Relaxed point defects in Al4TiCa (P4/nmm)

Each is one defect in a periodic cell, named by the atoms that it adds and removes. Nearby atoms may have rearranged, and its site needn't be the most stable one. Unless it was free, the lattice is the bulk crystal's, which may come from another functional.

One interstitial H atom (Al32Ca8HTi8, net moment 1 μB), relaxed in r2SCAN with the lattice free:
49
Lattice="7.711 0 0 7.711 7.711 0 -19.2774 -19.2774 16.7561" pbc="T T T"
Al -0.959 -0.966 2.129
Al 2.896 -0.967 2.134
Ti 0.969 0.962 2.121
Ti 4.823 0.962 2.121
Al 2.896 2.891 2.134
Al 6.752 2.89 2.129
Ti 4.822 4.817 2.121
Ti 8.681 4.817 2.121
Al -2.889 -4.823 4.218
Al 0.97 -4.823 4.218
Al -0.959 -2.894 4.201
Al 2.896 -2.894 4.227
Al 0.97 -0.964 4.218
Al 4.822 -0.964 4.218
Al 2.896 0.962 4.214
Al 6.752 0.962 4.208
Ca -4.815 -4.88 6.916
Ca -0.959 -4.799 6.858
Ca -0.959 -0.988 6.858
Ca 2.896 -0.907 6.916
H -4.815 -6.749 8.372
Ca -6.684 -6.749 9.827
Ca -2.946 -6.749 9.827
Ca -10.576 -10.605 9.885
Ca -6.765 -10.605 9.885
Al -10.6 -12.534 12.525
Al -6.741 -12.534 12.525
Al -8.67 -10.605 12.542
Al -4.815 -10.605 12.535
Al -6.741 -8.675 12.525
Al -2.889 -8.675 12.525
Al -4.815 -6.749 12.529
Al -0.959 -6.749 12.516
Ti -16.381 -16.386 14.622
Ti -12.526 -16.387 14.622
Al -14.454 -14.46 14.609
Al -10.597 -14.46 14.609
Ti -12.526 -12.533 14.622
Ti -8.67 -12.534 14.622
Al -10.598 -10.605 14.614
Al -6.743 -10.605 14.614
Al -12.526 -18.316 16.75
Al -14.454 -16.388 16.75
Al -10.598 -16.388 16.75
Al -12.526 -14.46 16.748
Al -8.67 -14.46 16.75
Al -10.598 -12.533 16.75
Al -6.743 -12.533 16.75
Al -16.381 -18.316 16.751
